Relaxed structures from a DFT study of Ir on Ru's site at the coherent twin boundary on (10-12) in Ru (P63/mmc)

They can include metastable forms and reference structures, such as a clean host or a free molecule. Learned potentials proposed many of the starting structures, and made any amorphous part.

A guest at one site (IrRu263), relaxed in r2SCAN:
264
Lattice="8.1128 -6.3332 0 8.1128 6.3332 0 0 0 34.8499" pbc="T T T"
Ru 2.705 -0.398 0.458
Ru 5.409 -0.398 0.458
Ru 8.113 -0.398 0.458
Ru 10.817 -0.398 0.458
Ru 13.521 -0.398 0.458
Ru 8.113 5.935 0.458
Ru 5.409 -4.147 0.977
Ru 8.113 -4.148 0.977
Ru 10.817 -4.148 0.977
Ru 5.409 2.186 0.977
Ru 8.113 2.187 0.978
Ru 10.817 2.187 0.978
Ru 4.056 -2.139 2.015
Ru 6.761 -2.139 2.014
Ru 9.465 -2.139 2.014
Ru 12.169 -2.139 2.014
Ru 6.761 4.195 2.015
Ru 9.465 4.194 2.015
Ru 1.352 0.454 2.556
Ru 4.056 0.454 2.555
Ru 6.76 0.454 2.555
Ru 9.465 0.455 2.556
Ru 12.17 0.454 2.555
Ru 14.874 0.454 2.555
Ru 5.408 -3.86 3.613
Ru 8.113 -3.861 3.613
Ru 10.817 -3.861 3.613
Ru 5.409 2.473 3.613
Ru 8.113 2.473 3.613
Ru 10.817 2.473 3.613
Ru 2.704 -1.272 4.108
Ru 5.409 -1.271 4.107
Ru 8.111 -1.272 4.103
Ru 10.819 -1.272 4.103
Ru 13.521 -1.271 4.107
Ru 8.113 5.061 4.108
Ru 1.352 0.717 5.187
Ru 4.057 0.718 5.186
Ru 6.761 0.719 5.185
Ru 9.465 0.719 5.183
Ru 12.169 0.719 5.185
Ru 14.873 0.718 5.186
Ru 4.056 -3.033 5.72
Ru 6.759 -3.035 5.717
Ru 9.465 -3.035 5.717
Ru 12.171 -3.035 5.717
Ru 6.761 3.3 5.72
Ru 9.465 3.3 5.718
Ru 2.704 -1.035 6.689
Ru 5.408 -1.035 6.687
Ru 8.105 -1.04 6.673
Ru 10.825 -1.04 6.673
Ru 13.522 -1.035 6.687
Ru 8.113 5.298 6.689
Ru 8.112 -4.641 7.33
Ru 2.705 1.692 7.33
Ru 5.409 1.693 7.329
Ru 8.107 1.7 7.327
Ru 10.823 1.7 7.327
Ru 13.521 1.693 7.329
Ru 6.76 -2.753 8.64
Ru 9.465 -2.763 8.64
Ru 12.17 -2.753 8.64
Ru 4.057 -2.746 8.64
Ru 1.352 -0.158 8.64
Ru 4.06 -0.159 8.64
Ru 6.761 -0.161 8.64
Ir 9.465 -0.157 8.64
Ru 12.169 -0.161 8.64
Ru 14.87 -0.159 8.64
Ru 6.76 3.587 8.64
Ru 9.465 3.594 8.64
Ru 8.112 -4.641 9.949
Ru 2.705 1.692 9.949
Ru 5.409 1.693 9.95
Ru 8.107 1.7 9.953
Ru 10.823 1.7 9.953
Ru 13.521 1.693 9.95
Ru 2.704 -1.035 10.59
Ru 5.408 -1.035 10.593
Ru 8.105 -1.04 10.606
Ru 10.825 -1.04 10.606
Ru 13.522 -1.035 10.593
Ru 8.113 5.298 10.59
Ru 4.056 -3.033 11.559
Ru 6.759 -3.035 11.563
Ru 9.465 -3.035 11.563
Ru 12.171 -3.035 11.563
Ru 6.761 3.3 11.559
Ru 9.465 3.3 11.562
Ru 1.352 0.717 12.093
Ru 4.057 0.718 12.093
Ru 6.761 0.719 12.095
Ru 9.465 0.719 12.097
Ru 12.169 0.719 12.095
Ru 14.873 0.718 12.093
Ru 2.704 -1.272 13.171
Ru 5.409 -1.271 13.172
Ru 8.111 -1.272 13.176
Ru 10.819 -1.272 13.176
Ru 13.521 -1.271 13.172
Ru 8.113 5.061 13.171
Ru 5.408 -3.86 13.666
Ru 8.113 -3.861 13.666
Ru 10.817 -3.861 13.666
Ru 5.409 2.473 13.666
Ru 8.113 2.473 13.666
Ru 10.817 2.473 13.666
Ru 1.352 0.454 14.724
Ru 4.056 0.454 14.724
Ru 6.76 0.454 14.724
Ru 9.465 0.455 14.724
Ru 12.17 0.454 14.724
Ru 14.874 0.454 14.724
Ru 4.056 -2.139 15.264
Ru 6.761 -2.139 15.265
Ru 9.465 -2.139 15.266
Ru 12.169 -2.139 15.265
Ru 6.761 4.195 15.264
Ru 9.465 4.194 15.264
Ru 5.409 -4.147 16.302
Ru 8.113 -4.148 16.302
Ru 10.817 -4.148 16.302
Ru 5.409 2.186 16.302
Ru 8.113 2.187 16.302
Ru 10.817 2.187 16.302
Ru 2.705 -0.398 16.821
Ru 5.409 -0.398 16.821
Ru 8.113 -0.398 16.821
Ru 10.817 -0.398 16.821
Ru 13.521 -0.398 16.821
Ru 8.113 5.935 16.821
Ru 4.056 -2.418 17.887
Ru 6.761 -2.418 17.888
Ru 9.465 -2.418 17.888
Ru 12.169 -2.418 17.888
Ru 6.761 3.916 17.887
Ru 9.465 3.916 17.887
Ru 6.761 -5.002 18.407
Ru 9.465 -5.002 18.406
Ru 4.057 1.332 18.407
Ru 6.761 1.332 18.406
Ru 9.465 1.332 18.406
Ru 12.169 1.332 18.406
Ru 2.704 -0.677 19.443
Ru 5.409 -0.677 19.443
Ru 8.113 -0.677 19.444
Ru 10.817 -0.677 19.444
Ru 13.521 -0.677 19.443
Ru 8.113 5.657 19.443
Ru 5.408 -3.27 19.984
Ru 8.113 -3.27 19.985
Ru 10.817 -3.27 19.985
Ru 5.409 3.064 19.984
Ru 8.113 3.064 19.984
Ru 10.817 3.064 19.984
Ru 1.352 1.045 21.042
Ru 4.056 1.045 21.042
Ru 6.761 1.045 21.042
Ru 9.465 1.045 21.042
Ru 12.169 1.045 21.042
Ru 14.873 1.045 21.042
Ru 4.056 -1.544 21.536
Ru 6.761 -1.544 21.536
Ru 9.465 -1.544 21.536
Ru 12.169 -1.544 21.536
Ru 6.761 4.789 21.536
Ru 9.465 4.789 21.536
Ru 5.409 -3.534 22.615
Ru 8.113 -3.534 22.615
Ru 10.817 -3.534 22.615
Ru 5.409 2.799 22.615
Ru 8.113 2.799 22.615
Ru 10.817 2.799 22.615
Ru 8.113 -6.115 23.146
Ru 2.704 0.218 23.146
Ru 5.409 0.218 23.146
Ru 8.113 0.218 23.146
Ru 10.817 0.218 23.146
Ru 13.521 0.218 23.146
Ru 4.056 -1.779 24.114
Ru 6.761 -1.779 24.114
Ru 9.465 -1.779 24.114
Ru 12.169 -1.779 24.114
Ru 6.761 4.554 24.114
Ru 9.465 4.554 24.114
Ru 6.761 -4.509 24.755
Ru 9.465 -4.509 24.756
Ru 4.056 1.825 24.755
Ru 6.761 1.825 24.755
Ru 9.465 1.825 24.755
Ru 12.169 1.825 24.755
Ru 5.409 -2.656 26.065
Ru 8.113 -2.656 26.065
Ru 10.817 -2.656 26.065
Ru 2.704 -0.067 26.065
Ru 5.409 -0.067 26.065
Ru 8.113 -0.067 26.065
Ru 10.817 -0.067 26.065
Ru 13.521 -0.067 26.065
Ru 5.408 3.677 26.065
Ru 8.113 3.677 26.065
Ru 10.817 3.677 26.065
Ru 8.113 6.266 26.065
Ru 6.761 -4.509 27.374
Ru 9.465 -4.509 27.374
Ru 4.056 1.825 27.374
Ru 6.761 1.825 27.374
Ru 9.465 1.825 27.374
Ru 12.169 1.825 27.374
Ru 4.056 -1.779 28.015
Ru 6.761 -1.779 28.015
Ru 9.465 -1.779 28.015
Ru 12.169 -1.779 28.015
Ru 6.761 4.554 28.015
Ru 9.465 4.554 28.015
Ru 8.113 -6.115 28.983
Ru 2.704 0.218 28.983
Ru 5.409 0.218 28.983
Ru 8.113 0.218 28.983
Ru 10.817 0.218 28.983
Ru 13.521 0.218 28.983
Ru 5.409 -3.534 29.514
Ru 8.113 -3.534 29.514
Ru 10.817 -3.534 29.514
Ru 5.409 2.799 29.514
Ru 8.113 2.799 29.514
Ru 10.817 2.799 29.514
Ru 4.056 -1.544 30.593
Ru 6.761 -1.544 30.593
Ru 9.465 -1.544 30.593
Ru 12.169 -1.544 30.593
Ru 6.761 4.789 30.593
Ru 9.465 4.789 30.593
Ru 1.352 1.045 31.088
Ru 4.056 1.045 31.087
Ru 6.761 1.045 31.087
Ru 9.465 1.045 31.087
Ru 12.169 1.045 31.087
Ru 14.873 1.045 31.087
Ru 5.408 -3.27 32.145
Ru 8.113 -3.27 32.145
Ru 10.817 -3.27 32.145
Ru 5.409 3.064 32.145
Ru 8.113 3.064 32.145
Ru 10.817 3.064 32.145
Ru 2.704 -0.677 32.686
Ru 5.409 -0.677 32.686
Ru 8.113 -0.677 32.686
Ru 10.817 -0.677 32.686
Ru 13.521 -0.677 32.686
Ru 8.113 5.657 32.686
Ru 6.761 -5.002 33.723
Ru 9.465 -5.002 33.723
Ru 4.057 1.332 33.723
Ru 6.761 1.332 33.723
Ru 9.465 1.332 33.723
Ru 12.169 1.332 33.723
Ru 4.056 -2.418 34.242
Ru 6.761 -2.418 34.241
Ru 9.465 -2.418 34.242
Ru 12.169 -2.418 34.241
Ru 6.761 3.916 34.242
Ru 9.465 3.916 34.243

A guest at one site (IrRu263), relaxed in r2SCAN:
264
Lattice="8.1128 -6.3332 0 8.1128 6.3332 0 0 0 34.8499" pbc="T T T"
Ru 2.704 -0.398 0.459
Ru 5.409 -0.398 0.46
Ru 8.113 -0.398 0.46
Ru 10.817 -0.398 0.46
Ru 13.521 -0.398 0.46
Ru 8.113 5.935 0.459
Ru 5.409 -4.147 0.979
Ru 8.113 -4.147 0.979
Ru 10.817 -4.147 0.979
Ru 5.408 2.186 0.979
Ru 8.113 2.186 0.978
Ru 10.817 2.186 0.978
Ru 4.056 -2.139 2.016
Ru 6.761 -2.139 2.016
Ru 9.465 -2.138 2.016
Ru 12.169 -2.139 2.016
Ru 6.761 4.195 2.016
Ru 9.465 4.194 2.016
Ru 1.352 0.454 2.556
Ru 4.057 0.455 2.557
Ru 6.761 0.454 2.558
Ru 9.465 0.455 2.557
Ru 12.169 0.454 2.558
Ru 14.873 0.455 2.557
Ru 5.409 -3.86 3.614
Ru 8.114 -3.861 3.615
Ru 10.816 -3.861 3.615
Ru 5.408 2.473 3.614
Ru 8.113 2.473 3.614
Ru 10.817 2.473 3.614
Ru 2.705 -1.272 4.108
Ru 5.408 -1.271 4.109
Ru 8.113 -1.272 4.109
Ru 10.817 -1.272 4.109
Ru 13.522 -1.271 4.109
Ru 8.113 5.062 4.108
Ru 1.352 0.717 5.185
Ru 4.057 0.719 5.189
Ru 6.762 0.717 5.189
Ru 9.465 0.719 5.188
Ru 12.168 0.717 5.189
Ru 14.873 0.719 5.189
Ru 4.057 -3.033 5.718
Ru 6.76 -3.033 5.718
Ru 9.465 -3.036 5.716
Ru 12.17 -3.033 5.718
Ru 6.76 3.3 5.718
Ru 9.465 3.302 5.72
Ru 2.705 -1.036 6.688
Ru 5.409 -1.037 6.688
Ru 8.114 -1.034 6.688
Ru 10.816 -1.034 6.688
Ru 13.521 -1.037 6.688
Ru 8.112 5.297 6.688
Ru 8.109 -4.649 7.326
Ru 2.708 1.684 7.326
Ru 5.409 1.694 7.33
Ru 8.111 1.695 7.33
Ru 10.819 1.695 7.33
Ru 13.521 1.694 7.33
Ru 4.059 -2.748 8.64
Ru 6.752 -2.749 8.64
Ir 9.465 -2.735 8.64
Ru 12.178 -2.749 8.64
Ru 1.352 -0.165 8.64
Ru 4.058 -0.16 8.64
Ru 6.758 -0.158 8.64
Ru 12.172 -0.158 8.64
Ru 14.872 -0.16 8.64
Ru 9.465 -0.141 8.64
Ru 6.759 3.585 8.64
Ru 9.465 3.586 8.64
Ru 5.409 1.694 9.949
Ru 8.111 1.695 9.949
Ru 10.819 1.695 9.949
Ru 13.521 1.694 9.949
Ru 8.109 -4.649 9.954
Ru 2.708 1.684 9.954
Ru 2.705 -1.036 10.592
Ru 5.409 -1.037 10.591
Ru 8.114 -1.034 10.591
Ru 10.816 -1.034 10.591
Ru 13.521 -1.037 10.591
Ru 8.112 5.297 10.592
Ru 4.057 -3.033 11.561
Ru 6.76 -3.033 11.562
Ru 9.465 -3.036 11.563
Ru 12.17 -3.033 11.562
Ru 6.76 3.3 11.561
Ru 9.465 3.302 11.559
Ru 1.352 0.717 12.094
Ru 4.057 0.719 12.09
Ru 6.762 0.717 12.09
Ru 9.465 0.719 12.091
Ru 12.168 0.717 12.09
Ru 14.873 0.719 12.09
Ru 2.705 -1.272 13.171
Ru 5.408 -1.271 13.17
Ru 8.113 -1.272 13.17
Ru 10.817 -1.272 13.17
Ru 13.522 -1.271 13.17
Ru 8.113 5.062 13.171
Ru 5.409 -3.86 13.665
Ru 8.114 -3.861 13.665
Ru 10.816 -3.861 13.665
Ru 5.408 2.473 13.665
Ru 8.113 2.473 13.665
Ru 10.817 2.473 13.665
Ru 1.352 0.454 14.723
Ru 4.057 0.455 14.723
Ru 6.761 0.454 14.722
Ru 9.465 0.455 14.722
Ru 12.169 0.454 14.722
Ru 14.873 0.455 14.723
Ru 4.056 -2.139 15.263
Ru 6.761 -2.139 15.263
Ru 9.465 -2.138 15.263
Ru 12.169 -2.139 15.263
Ru 6.761 4.195 15.263
Ru 9.465 4.194 15.263
Ru 5.409 -4.147 16.3
Ru 8.113 -4.147 16.301
Ru 10.817 -4.147 16.301
Ru 5.408 2.186 16.3
Ru 8.113 2.186 16.301
Ru 10.817 2.186 16.301
Ru 2.704 -0.398 16.82
Ru 5.409 -0.398 16.819
Ru 8.113 -0.398 16.819
Ru 10.817 -0.398 16.819
Ru 13.521 -0.398 16.819
Ru 8.113 5.935 16.82
Ru 4.057 -2.417 17.886
Ru 6.761 -2.418 17.886
Ru 9.465 -2.417 17.886
Ru 12.169 -2.418 17.886
Ru 6.761 3.916 17.886
Ru 9.465 3.916 17.886
Ru 6.761 -5.001 18.405
Ru 9.465 -5.002 18.406
Ru 4.056 1.332 18.405
Ru 6.761 1.332 18.405
Ru 9.465 1.332 18.405
Ru 12.169 1.332 18.405
Ru 2.704 -0.677 19.443
Ru 5.409 -0.677 19.443
Ru 8.113 -0.677 19.443
Ru 10.817 -0.677 19.443
Ru 13.521 -0.677 19.443
Ru 8.113 5.657 19.443
Ru 5.409 -3.27 19.983
Ru 8.113 -3.27 19.984
Ru 10.817 -3.27 19.984
Ru 5.409 3.063 19.983
Ru 8.113 3.064 19.983
Ru 10.817 3.064 19.983
Ru 1.352 1.045 21.041
Ru 4.056 1.045 21.041
Ru 6.761 1.045 21.041
Ru 9.465 1.045 21.041
Ru 12.169 1.045 21.041
Ru 14.874 1.045 21.041
Ru 4.056 -1.544 21.535
Ru 6.761 -1.544 21.535
Ru 9.465 -1.544 21.535
Ru 12.169 -1.544 21.535
Ru 6.761 4.789 21.535
Ru 9.465 4.789 21.535
Ru 5.409 -3.534 22.614
Ru 8.113 -3.534 22.614
Ru 10.817 -3.534 22.614
Ru 5.409 2.799 22.614
Ru 8.113 2.799 22.614
Ru 10.817 2.799 22.614
Ru 8.113 -6.115 23.145
Ru 2.704 0.218 23.145
Ru 5.409 0.218 23.145
Ru 8.113 0.218 23.146
Ru 10.817 0.218 23.146
Ru 13.521 0.218 23.145
Ru 4.056 -1.779 24.114
Ru 6.761 -1.779 24.114
Ru 9.465 -1.779 24.114
Ru 12.169 -1.779 24.114
Ru 6.761 4.554 24.114
Ru 9.465 4.554 24.114
Ru 6.761 -4.509 24.755
Ru 9.465 -4.509 24.755
Ru 4.057 1.824 24.755
Ru 6.761 1.825 24.755
Ru 9.465 1.824 24.755
Ru 12.169 1.825 24.755
Ru 5.409 -2.656 26.065
Ru 8.113 -2.656 26.065
Ru 10.817 -2.656 26.065
Ru 2.704 -0.067 26.065
Ru 5.409 -0.067 26.065
Ru 8.113 -0.067 26.065
Ru 10.817 -0.067 26.065
Ru 13.521 -0.067 26.065
Ru 5.409 3.677 26.065
Ru 8.113 3.677 26.065
Ru 10.817 3.677 26.065
Ru 8.113 6.266 26.065
Ru 6.761 -4.509 27.374
Ru 9.465 -4.509 27.374
Ru 4.057 1.824 27.374
Ru 6.761 1.825 27.374
Ru 9.465 1.824 27.374
Ru 12.169 1.825 27.374
Ru 4.056 -1.779 28.015
Ru 6.761 -1.779 28.015
Ru 9.465 -1.779 28.015
Ru 12.169 -1.779 28.015
Ru 6.761 4.554 28.015
Ru 9.465 4.554 28.015
Ru 8.113 -6.115 28.984
Ru 2.704 0.218 28.984
Ru 5.409 0.218 28.984
Ru 8.113 0.218 28.984
Ru 10.817 0.218 28.984
Ru 13.521 0.218 28.984
Ru 5.409 -3.534 29.515
Ru 8.113 -3.534 29.515
Ru 10.817 -3.534 29.515
Ru 5.409 2.799 29.515
Ru 8.113 2.799 29.515
Ru 10.817 2.799 29.515
Ru 4.056 -1.544 30.594
Ru 6.761 -1.544 30.594
Ru 9.465 -1.544 30.594
Ru 12.169 -1.544 30.594
Ru 6.761 4.789 30.594
Ru 9.465 4.789 30.594
Ru 1.352 1.045 31.088
Ru 4.056 1.045 31.088
Ru 6.761 1.045 31.088
Ru 9.465 1.045 31.088
Ru 12.169 1.045 31.088
Ru 14.874 1.045 31.088
Ru 5.409 -3.27 32.146
Ru 8.113 -3.27 32.146
Ru 10.817 -3.27 32.146
Ru 5.409 3.063 32.146
Ru 8.113 3.064 32.146
Ru 10.817 3.064 32.146
Ru 2.704 -0.677 32.687
Ru 5.409 -0.677 32.687
Ru 8.113 -0.677 32.686
Ru 10.817 -0.677 32.686
Ru 13.521 -0.677 32.687
Ru 8.113 5.657 32.687
Ru 6.761 -5.001 33.724
Ru 9.465 -5.002 33.724
Ru 4.056 1.332 33.724
Ru 6.761 1.332 33.724
Ru 9.465 1.332 33.725
Ru 12.169 1.332 33.724
Ru 4.057 -2.417 34.243
Ru 6.761 -2.418 34.243
Ru 9.465 -2.417 34.243
Ru 12.169 -2.418 34.243
Ru 6.761 3.916 34.243
Ru 9.465 3.916 34.243

A guest at one site (IrRu263), relaxed in r2SCAN:
264
Lattice="8.1128 -6.3332 0 8.1128 6.3332 0 0 0 34.8499" pbc="T T T"
Ru 2.704 -0.397 0.459
Ru 5.408 -0.397 0.459
Ru 8.113 -0.397 0.459
Ru 10.817 -0.397 0.459
Ru 13.522 -0.397 0.459
Ru 8.113 5.936 0.458
Ru 5.408 -4.146 0.978
Ru 8.113 -4.146 0.977
Ru 10.817 -4.146 0.978
Ru 5.409 2.187 0.978
Ru 8.113 2.186 0.978
Ru 10.817 2.187 0.978
Ru 4.056 -2.137 2.016
Ru 6.761 -2.138 2.015
Ru 9.465 -2.138 2.015
Ru 12.169 -2.137 2.016
Ru 6.761 4.195 2.015
Ru 9.465 4.195 2.015
Ru 1.353 0.456 2.556
Ru 4.056 0.457 2.555
Ru 6.761 0.455 2.556
Ru 9.465 0.455 2.556
Ru 12.17 0.457 2.555
Ru 14.872 0.456 2.556
Ru 5.408 -3.86 3.613
Ru 8.113 -3.86 3.609
Ru 10.818 -3.86 3.613
Ru 5.409 2.474 3.614
Ru 8.113 2.473 3.615
Ru 10.817 2.474 3.614
Ru 2.705 -1.27 4.109
Ru 5.409 -1.272 4.11
Ru 8.113 -1.27 4.108
Ru 10.816 -1.272 4.11
Ru 13.521 -1.27 4.109
Ru 8.113 5.06 4.107
Ru 1.355 0.717 5.181
Ru 4.057 0.719 5.187
Ru 6.76 0.72 5.188
Ru 9.465 0.72 5.188
Ru 12.168 0.719 5.187
Ru 14.87 0.717 5.181
Ru 4.057 -3.032 5.718
Ru 6.757 -3.028 5.712
Ru 9.468 -3.028 5.712
Ru 12.169 -3.032 5.718
Ru 6.761 3.301 5.721
Ru 9.464 3.301 5.721
Ru 2.706 -1.037 6.687
Ru 5.409 -1.034 6.689
Ru 8.113 -1.03 6.688
Ru 10.817 -1.034 6.689
Ru 13.52 -1.037 6.687
Ru 8.113 5.295 6.687
Ir 8.113 -4.643 7.326
Ru 2.709 1.695 7.33
Ru 5.406 1.694 7.33
Ru 8.113 1.693 7.33
Ru 10.82 1.694 7.33
Ru 13.516 1.695 7.33
Ru 4.057 -2.748 8.643
Ru 12.168 -2.748 8.643
Ru 1.358 -0.166 8.645
Ru 4.056 -0.159 8.64
Ru 6.76 -0.156 8.641
Ru 9.466 -0.156 8.641
Ru 12.17 -0.159 8.64
Ru 14.867 -0.166 8.645
Ru 6.759 3.583 8.639
Ru 9.466 3.583 8.639
Ru 6.758 -2.738 8.651
Ru 9.468 -2.738 8.651
Ru 8.113 1.694 9.95
Ru 8.113 -4.648 9.962
Ru 2.707 1.691 9.953
Ru 5.409 1.693 9.95
Ru 10.817 1.693 9.95
Ru 13.518 1.691 9.953
Ru 2.706 -1.038 10.592
Ru 5.41 -1.039 10.59
Ru 8.113 -1.036 10.591
Ru 10.815 -1.039 10.59
Ru 13.52 -1.038 10.592
Ru 8.113 5.293 10.593
Ru 4.057 -3.035 11.561
Ru 6.761 -3.035 11.56
Ru 9.465 -3.035 11.56
Ru 12.169 -3.035 11.561
Ru 6.76 3.298 11.561
Ru 9.466 3.298 11.561
Ru 1.352 0.718 12.093
Ru 4.056 0.718 12.093
Ru 6.76 0.718 12.092
Ru 9.465 0.718 12.092
Ru 12.17 0.718 12.093
Ru 14.874 0.718 12.093
Ru 2.704 -1.273 13.171
Ru 5.408 -1.273 13.169
Ru 8.113 -1.272 13.17
Ru 10.817 -1.273 13.169
Ru 13.521 -1.273 13.171
Ru 8.113 5.06 13.172
Ru 5.409 -3.862 13.665
Ru 8.113 -3.861 13.665
Ru 10.817 -3.862 13.665
Ru 5.409 2.471 13.666
Ru 8.113 2.472 13.665
Ru 10.817 2.471 13.666
Ru 1.352 0.453 14.723
Ru 4.057 0.453 14.723
Ru 6.761 0.453 14.722
Ru 9.465 0.453 14.722
Ru 12.169 0.453 14.723
Ru 14.874 0.453 14.723
Ru 4.056 -2.14 15.263
Ru 6.761 -2.14 15.263
Ru 9.465 -2.14 15.263
Ru 12.169 -2.14 15.263
Ru 6.761 4.193 15.264
Ru 9.465 4.193 15.264
Ru 5.409 -4.148 16.301
Ru 8.113 -4.148 16.301
Ru 10.817 -4.148 16.301
Ru 5.408 2.185 16.301
Ru 8.113 2.185 16.301
Ru 10.817 2.185 16.301
Ru 2.704 -0.399 16.82
Ru 5.409 -0.399 16.819
Ru 8.113 -0.398 16.819
Ru 10.817 -0.399 16.819
Ru 13.521 -0.399 16.82
Ru 8.113 5.934 16.82
Ru 4.056 -2.419 17.887
Ru 6.761 -2.418 17.886
Ru 9.465 -2.418 17.886
Ru 12.169 -2.419 17.887
Ru 6.761 3.915 17.887
Ru 9.465 3.915 17.887
Ru 6.761 -5.002 18.406
Ru 9.465 -5.002 18.406
Ru 4.056 1.331 18.406
Ru 6.761 1.331 18.405
Ru 9.465 1.331 18.405
Ru 12.169 1.331 18.406
Ru 2.704 -0.677 19.443
Ru 5.409 -0.677 19.443
Ru 8.113 -0.677 19.443
Ru 10.817 -0.677 19.443
Ru 13.521 -0.677 19.443
Ru 8.113 5.656 19.443
Ru 5.409 -3.27 19.984
Ru 8.113 -3.27 19.984
Ru 10.817 -3.27 19.984
Ru 5.408 3.063 19.984
Ru 8.113 3.063 19.984
Ru 10.817 3.063 19.984
Ru 1.352 1.044 21.041
Ru 4.056 1.045 21.041
Ru 6.761 1.044 21.041
Ru 9.465 1.044 21.041
Ru 12.169 1.045 21.041
Ru 14.874 1.044 21.041
Ru 4.056 -1.544 21.535
Ru 6.761 -1.545 21.535
Ru 9.465 -1.545 21.535
Ru 12.169 -1.544 21.535
Ru 6.761 4.789 21.535
Ru 9.465 4.789 21.535
Ru 5.409 -3.534 22.614
Ru 8.113 -3.534 22.614
Ru 10.817 -3.534 22.614
Ru 5.409 2.799 22.614
Ru 8.113 2.799 22.614
Ru 10.817 2.799 22.614
Ru 8.113 -6.115 23.145
Ru 2.704 0.218 23.146
Ru 5.409 0.218 23.146
Ru 8.113 0.218 23.146
Ru 10.817 0.218 23.146
Ru 13.521 0.218 23.146
Ru 4.056 -1.78 24.114
Ru 6.761 -1.779 24.114
Ru 9.465 -1.779 24.114
Ru 12.169 -1.78 24.114
Ru 6.761 4.554 24.114
Ru 9.465 4.554 24.114
Ru 6.761 -4.509 24.755
Ru 9.465 -4.509 24.755
Ru 4.056 1.824 24.755
Ru 6.761 1.824 24.755
Ru 9.465 1.824 24.755
Ru 12.169 1.824 24.755
Ru 5.409 -2.656 26.064
Ru 8.113 -2.656 26.064
Ru 10.817 -2.656 26.064
Ru 2.704 -0.067 26.064
Ru 5.409 -0.067 26.064
Ru 8.113 -0.067 26.064
Ru 10.817 -0.067 26.064
Ru 13.521 -0.067 26.064
Ru 5.409 3.677 26.064
Ru 8.113 3.677 26.064
Ru 10.817 3.677 26.064
Ru 8.113 6.266 26.064
Ru 6.761 -4.508 27.374
Ru 9.465 -4.508 27.374
Ru 4.056 1.825 27.374
Ru 6.761 1.825 27.374
Ru 9.465 1.825 27.374
Ru 12.169 1.825 27.374
Ru 4.056 -1.779 28.015
Ru 6.761 -1.779 28.015
Ru 9.465 -1.779 28.015
Ru 12.169 -1.779 28.015
Ru 6.761 4.554 28.015
Ru 9.465 4.554 28.015
Ru 8.113 -6.114 28.983
Ru 2.704 0.219 28.983
Ru 5.409 0.219 28.983
Ru 8.113 0.219 28.983
Ru 10.817 0.219 28.983
Ru 13.521 0.219 28.983
Ru 5.409 -3.533 29.514
Ru 8.113 -3.533 29.514
Ru 10.817 -3.533 29.514
Ru 5.408 2.8 29.515
Ru 8.113 2.8 29.515
Ru 10.817 2.8 29.515
Ru 4.056 -1.543 30.593
Ru 6.761 -1.543 30.593
Ru 9.465 -1.543 30.593
Ru 12.169 -1.543 30.593
Ru 6.761 4.79 30.593
Ru 9.465 4.79 30.593
Ru 1.352 1.046 31.088
Ru 4.056 1.046 31.088
Ru 6.761 1.046 31.088
Ru 9.465 1.046 31.088
Ru 12.169 1.046 31.088
Ru 14.874 1.046 31.088
Ru 5.409 -3.269 32.145
Ru 8.113 -3.269 32.145
Ru 10.817 -3.269 32.145
Ru 5.408 3.064 32.145
Ru 8.113 3.064 32.145
Ru 10.817 3.064 32.145
Ru 2.704 -0.676 32.686
Ru 5.409 -0.676 32.686
Ru 8.113 -0.675 32.686
Ru 10.817 -0.676 32.686
Ru 13.521 -0.676 32.686
Ru 8.113 5.657 32.686
Ru 6.761 -5.001 33.723
Ru 9.465 -5.001 33.723
Ru 4.056 1.333 33.723
Ru 6.761 1.332 33.723
Ru 9.465 1.332 33.723
Ru 12.169 1.333 33.723
Ru 4.056 -2.416 34.242
Ru 6.761 -2.417 34.242
Ru 9.465 -2.417 34.242
Ru 12.169 -2.416 34.242
Ru 6.761 3.916 34.242
Ru 9.465 3.916 34.242
